Relaxed surfaces of HgInAsSe (R3m)

Miller indices refer to the conventional cell with roughly a = 4.4 Å, c = 21.6 Å. A slab's termination, or an adsorbate's site, needn't be the most stable one. Unless it was free, the lattice is the bulk crystal's, which may come from another functional.

A (11-20) slab (7 As, 7 Hg, 7 In and 7 Se atoms), relaxed in r2SCAN+rVV10:
28
Lattice="7.4671 0 0 2.489 7.0914 0 0 0 27.2733" pbc="T T F"
As 7.619 2.68 6.864
Se 4.844 5.997 6.992
Hg 7.534 0.3 7.749
In 5.331 3.578 7.688
Hg 6.116 6.997 9.078
In 1.203 3.371 9.185
As 3.677 2.479 9.357
Se 8.62 5.987 9.449
As 7.468 2.592 11.437
Se 4.957 5.95 11.425
In 4.938 3.316 11.519
Hg 0.043 0.033 11.586
As 3.674 2.477 13.637
In 1.21 3.382 13.637
Se 8.667 6.005 13.637
Hg 6.118 6.987 13.637
Hg 0.043 0.033 15.688
As 7.468 2.592 15.836
In 4.938 3.316 15.754
Se 4.957 5.95 15.848
Se 8.62 5.987 17.824
As 3.677 2.479 17.917
In 1.203 3.371 18.089
Hg 6.116 6.997 18.195
Hg 7.534 0.3 19.524
In 5.331 3.578 19.585
Se 4.844 5.997 20.282
As 7.619 2.68 20.409

A (01-18) slab (7 As, 7 Hg, 7 In and 7 Se atoms), relaxed in r2SCAN+rVV10 with the first 12 atoms held:
28
Lattice="4.3111 0 0 0 12.2234 0 0 0 27.494" pbc="T T F"
Se 0 1.526 11.502
In 2.156 9.187 11.531
As 0 7.698 11.586
Hg 2.156 3.167 11.66
In 0 6.146 13.697
Se 2.156 10.709 13.668
Hg 0 0.126 13.826
As 2.156 4.657 13.752
Se 0 7.668 15.834
As 0 1.616 15.918
In 2.156 3.105 15.863
Hg 2.156 9.308 15.992
Se 0 7.487 6.918
As 0 1.451 7.078
Hg 2.156 8.807 7.695
In 2.156 2.679 7.862
In 0 0.001 9.288
Hg 0 6.451 9.317
Se 2.156 4.708 9.429
As 2.156 10.724 9.416
Se 2.156 4.739 17.946
In 0 0.051 18.039
As 2.156 10.787 18.105
Hg 0 6.479 18.283
Hg 2.156 2.736 19.568
In 2.156 8.829 19.834
Se 0 1.439 20.303
As 0 7.571 20.615

A (1 0 -1 10) slab (14 As, 14 Hg, 14 In and 14 Se atoms), relaxed in r2SCAN+rVV10 with the first 24 atoms held:
56
Lattice="8.6222 0 0 0 14.3237 0 0 0 25.9511" pbc="T T F"
As 0 7.765 10.867
As 4.311 7.765 10.867
Se 2.156 0.552 10.957
Se 6.467 0.552 10.957
Hg 2.156 3.25 11.25
Hg 6.467 3.25 11.25
In 0 10.333 11.388
In 4.311 10.333 11.388
As 2.156 11.009 12.715
As 6.467 11.009 12.715
Se 0 3.796 12.805
Se 4.311 3.796 12.805
Hg 0 6.494 13.099
Hg 4.311 6.494 13.099
In 2.156 13.577 13.236
In 6.467 13.577 13.236
As 0 14.253 14.564
As 4.311 14.253 14.564
Se 2.156 7.04 14.653
Se 6.467 7.04 14.653
Hg 2.156 9.737 14.947
Hg 6.467 9.737 14.947
In 0 2.497 15.084
In 4.311 2.497 15.084
As 7.606 1.13 7.009
As 5.122 1.118 7.054
Se 1.963 8.324 7.149
Se 6.267 8.394 7.111
Hg 7.851 10.093 7.928
Hg 3.552 10.031 7.966
In 4.387 3.346 8.164
In 8.424 3.305 8.196
As 2.096 4.426 8.921
As 6.416 4.69 9.096
Hg 8.353 14.165 9.133
Se 0.691 11.677 9.181
Se 4.914 11.71 9.203
Hg 4.219 0.164 9.317
In 2.146 7.121 9.435
In 6.457 7.297 9.447
As 6.467 3.281 16.36
As 2.156 3.371 16.351
Se 0.058 10.379 16.487
Se 4.271 10.383 16.479
Hg 0.015 13.117 16.909
Hg 4.324 13.122 16.907
In 6.468 5.835 17.094
In 2.157 6.024 17.092
Hg 2.161 1.364 17.814
Hg 6.473 1.3 17.852
In 5.07 8.682 18.24
In 7.878 8.678 18.246
As 0.022 6.248 18.581
As 4.293 6.255 18.58
Se 2.167 13.343 18.597
Se 6.479 13.283 18.613

A (01-15) slab (6 As, 6 Hg, 6 In and 6 Se atoms), relaxed in r2SCAN+rVV10 with the first 11 atoms held:
24
Lattice="4.3111 0 0 2.1556 9.4344 0 0 0 30.1019" pbc="T T F"
Hg 4.311 9.028 11.484
Se 2.156 7.395 11.707
In 4.311 2.96 12.783
As 2.156 1.524 13.178
Hg 2.156 6.565 14.29
Se 4.311 4.932 14.513
In 2.156 0.498 15.589
As 2.156 8.496 15.984
Hg 4.311 4.103 17.096
Se 2.156 2.47 17.319
In 2.156 7.47 18.395
As 2.156 6.103 7.301
In 4.311 7.478 7.699
Se 2.156 0.424 8.682
Hg 4.311 1.927 9.113
In 2.156 5.489 9.891
As 4.311 4.083 10.402
As 4.311 6.021 18.816
Se 4.311 0.158 19.922
Hg 2.156 1.926 20.107
In 4.311 4.928 21.288
As 2.156 3.574 21.995
Hg 2.156 8.017 21.998
Se 4.311 7 23.008

A (2 1 -3 13) slab (10 As, 10 Hg, 10 In and 10 Se atoms), relaxed in r2SCAN+rVV10 with the first 16 atoms held:
40
Lattice="9.6775 0 0 2.8808 11.0364 0 0 0 24.5669" pbc="T T F"
As 7.652 10.633 10.376
In 7.612 5.591 10.554
Se 0.817 1.471 10.978
Hg 3.85 7.415 10.985
As 6.692 3.305 11.445
In 9.533 9.3 11.622
Se 2.738 5.18 12.047
Hg 2.889 0.088 12.053
As 8.613 7.014 12.513
In 8.573 1.972 12.691
Hg 4.81 3.797 13.122
Se 4.658 8.888 13.115
As 10.533 10.723 13.582
In 10.493 5.681 13.76
Se 3.698 1.561 14.184
Hg 6.73 7.505 14.191
In 7.014 4.417 6.937
As 2.481 0.47 7.247
Se 7.445 1.666 7.589
As 3.561 2.614 7.903
Hg 9.839 0.978 8.126
Se 9.442 4.783 8.755
In 5.974 9.409 8.811
As 5.614 6.807 9.131
Hg 10.528 6.957 9.095
In 5.604 1.894 9.452
Se 11.539 9.064 9.861
Hg 2.405 3.488 9.99
As 9.434 3.493 14.636
In 2.804 9.505 14.918
Hg 8.508 10.808 15.11
Se 5.593 5.057 15.502
In 1.545 1.934 15.679
As 2.058 7.001 15.75
Hg 7.254 3.115 16.078
Hg 9.477 7.824 16.408
In 3.108 4.459 16.45
Se 7.23 8.939 16.482
As 0.301 0.058 17.073
Se 7.716 0.906 17.342

A (1 2 -3 11) slab (18 As, 18 Hg, 18 In and 18 Se atoms), relaxed in r2SCAN+rVV10 with the first 28 atoms held:
72
Lattice="11.4061 0 0 3.2589 17.5568 0 0 0 24.5996" pbc="T T F"
Se 9.777 3.636 10.333
Se 5.703 12.414 10.333
Hg 0.815 2.486 10.59
Hg 8.147 11.264 10.59
As 4.074 8.357 10.964
As 11.406 17.136 10.964
In 6.518 7.419 11.067
In 13.85 16.197 11.067
Se 2.444 4.468 11.473
Se 9.777 13.246 11.473
Hg 4.888 3.318 11.73
Hg 12.221 12.096 11.73
As 0.815 0.411 12.104
As 8.147 9.189 12.104
In 10.591 8.25 12.207
In 6.518 17.029 12.207
Se 6.518 5.299 12.613
Se 13.85 14.078 12.613
Hg 8.962 4.149 12.87
Hg 4.888 12.928 12.87
As 4.888 1.243 13.244
As 12.221 10.021 13.244
In 7.333 0.304 13.347
In 3.259 9.082 13.347
Se 10.591 6.131 13.753
Se 6.518 14.909 13.753
Hg 1.629 4.981 14.01
Hg 8.962 13.759 14.01
Hg 10.092 1.203 7.539
As 2.843 5.276 7.528
As 10.139 14.031 7.528
Se 1.704 3.17 7.861
Se 9.096 11.879 7.907
In 5.321 5.03 8.388
In 12.62 13.869 8.355
As 7.087 6.946 8.487
As 3.024 15.736 8.484
Hg 10.62 9.941 8.745
Hg 3.197 1.209 8.759
Se 12.995 11.441 9.034
Se 5.652 2.593 9.098
In 9.314 5.981 9.346
In 5.24 14.773 9.375
Hg 8.068 1.743 9.626
As 11.304 7.642 9.702
As 7.224 16.444 9.711
In 2.4 6.551 9.857
Hg 3.884 10.598 9.875
In 9.716 15.325 9.869
As 9.094 2.01 14.3
As 5.066 10.775 14.269
In 0.29 1.281 14.573
In 7.643 9.994 14.618
Se 10.844 15.686 14.832
Se 3.155 7.091 15.001
Hg 5.442 5.865 15.101
Hg 13.509 14.448 15.33
In 3.948 2.26 15.565
In 11.302 10.878 15.648
As 1.523 3.155 15.844
As 8.894 11.926 15.834
Hg 5.616 16.247 15.83
In 7.479 3.105 15.882
In 3.409 11.45 16.043
Se 7.221 7.847 16.057
Se 3.135 16.754 16.182
Hg 9.714 7.805 16.287
Hg 9.129 16.607 16.322
As 5.46 3.99 16.967
Se 11.854 8.751 17.039
As 12.877 12.622 17.044
Se 3.948 0.109 17.39

A (11-29) slab (14 As, 14 Hg, 14 In and 14 Se atoms), relaxed in r2SCAN+rVV10 with the first 20 atoms held:
56
Lattice="9.6775 0 0 1.9205 14.8101 0 0 0 25.4893" pbc="T T F"
In 1.851 6.035 11.045
In 2.811 13.44 11.045
Se 4.733 1.896 11.22
Se 5.694 9.301 11.22
Hg 5.845 4.262 11.948
Hg 6.805 11.667 11.948
As 8.688 0.128 12.086
As 9.648 7.533 12.086
In 9.608 2.519 12.638
In 10.568 9.924 12.638
Se 3.773 5.785 12.813
Se 4.733 13.19 12.813
Hg 3.925 0.746 13.541
Hg 4.885 8.151 13.541
As 7.727 4.018 13.679
As 8.688 11.423 13.679
In 8.648 6.408 14.231
In 9.608 13.813 14.231
Se 1.853 2.27 14.406
Se 2.813 9.675 14.406
Hg 10.437 13.334 7.317
As 4.579 2.903 7.431
As 5.54 10.299 7.407
Se 6.78 1.968 7.893
Se 7.758 9.416 7.875
In 4.537 5.248 8.608
In 5.469 12.628 8.584
As 2.636 7.006 8.697
As 3.601 14.423 8.709
Hg 9.462 11.073 9.121
Hg 8.435 3.585 9.25
In 2.926 1.862 9.324
In 3.885 9.255 9.324
Se 6.797 5.651 9.77
Se 7.702 13.04 9.799
Hg 7.001 0.728 10.255
Hg 7.99 8.218 10.255
As 1.029 3.527 10.433
As 1.993 10.938 10.429
Hg 4.228 11.845 15.064
As 5.902 0.747 15.233
Hg 2.941 4.772 15.186
As 6.688 7.809 15.357
In 7.691 10.176 15.84
Se 2.037 13.753 15.861
In 6.667 3.387 16.069
Se 10.365 5.927 16.079
Hg 0.295 2.268 16.355
In 6.721 13.665 16.448
Hg 2.235 8.111 16.79
In 4.69 6.886 16.885
Hg 10.78 11.716 16.867
As 4.513 4.3 17.187
As 5.73 11.5 17.172
Se 9.688 9.662 17.619
Se 8.227 2.626 17.993

A (2 1 -3 10) slab (9 As, 9 Hg, 9 In and 9 Se atoms), relaxed in r2SCAN+rVV10 with the first 16 atoms held:
36
Lattice="8.6642 0 0 -2.1451 11.2026 0 0 0 24.8362" pbc="T T F"
Se 4.214 7.443 10.424
As -0.033 7.459 10.367
Hg 6.529 2.909 10.61
In 2.067 2.884 10.698
As 2.112 0.404 11.543
Se 6.36 0.388 11.6
Hg 6.529 7.057 11.786
In 2.067 7.032 11.874
As 2.112 4.552 12.719
Se 6.36 4.536 12.776
Hg 0.01 0.002 12.962
In 2.067 11.18 13.05
As 2.112 8.7 13.894
Se 6.36 8.683 13.952
Hg 0.01 4.149 14.138
In 4.212 4.125 14.226
As 6.437 10.018 7.838
Se 1.79 10.498 7.897
In -0.073 1.255 8.263
In 7.288 6.054 8.427
Hg 4.076 10.205 8.927
Se 4.157 2.798 8.996
As -0.021 3.598 9.169
Hg 4.347 5.217 9.357
In -0.098 9.926 9.524
Se -0.128 1.675 15.142
As 4.183 1.526 15.202
Hg -0.023 8.04 15.217
In 4.286 8.085 15.444
In 6.444 0.536 16.1
Hg 2.104 0.356 16.179
Se -0.513 5.666 16.338
As 4.461 5.608 16.408
Hg 1.982 5.58 16.552
Se -1.208 9.674 17.467
As 5.025 9.718 17.536

A (10-11) slab (4 As, 4 Hg, 4 In and 4 Se atoms), relaxed in r2SCAN+rVV10 with the first 6 atoms held:
16
Lattice="4.3111 0 0 -2.1556 7.1998 0 0 0 27.6368" pbc="T T F"
In 0 3.778 11.301
As 2.156 3.187 12.668
Hg 2.156 0.657 13.112
Se 2.156 7.008 14.525
In 2.156 4.424 14.978
As 0 3.832 16.345
Se 2.156 5.822 6.926
In 2.156 3.649 8.1
As 0 2.454 9.004
Hg 2.156 6.998 9.219
Se 0 6.377 10.851
Hg 0 1.318 16.671
Se 2.156 0.231 18.019
In 0 4.867 18.827
Hg 2.156 2.224 19.542
As 2.156 4.545 20.372
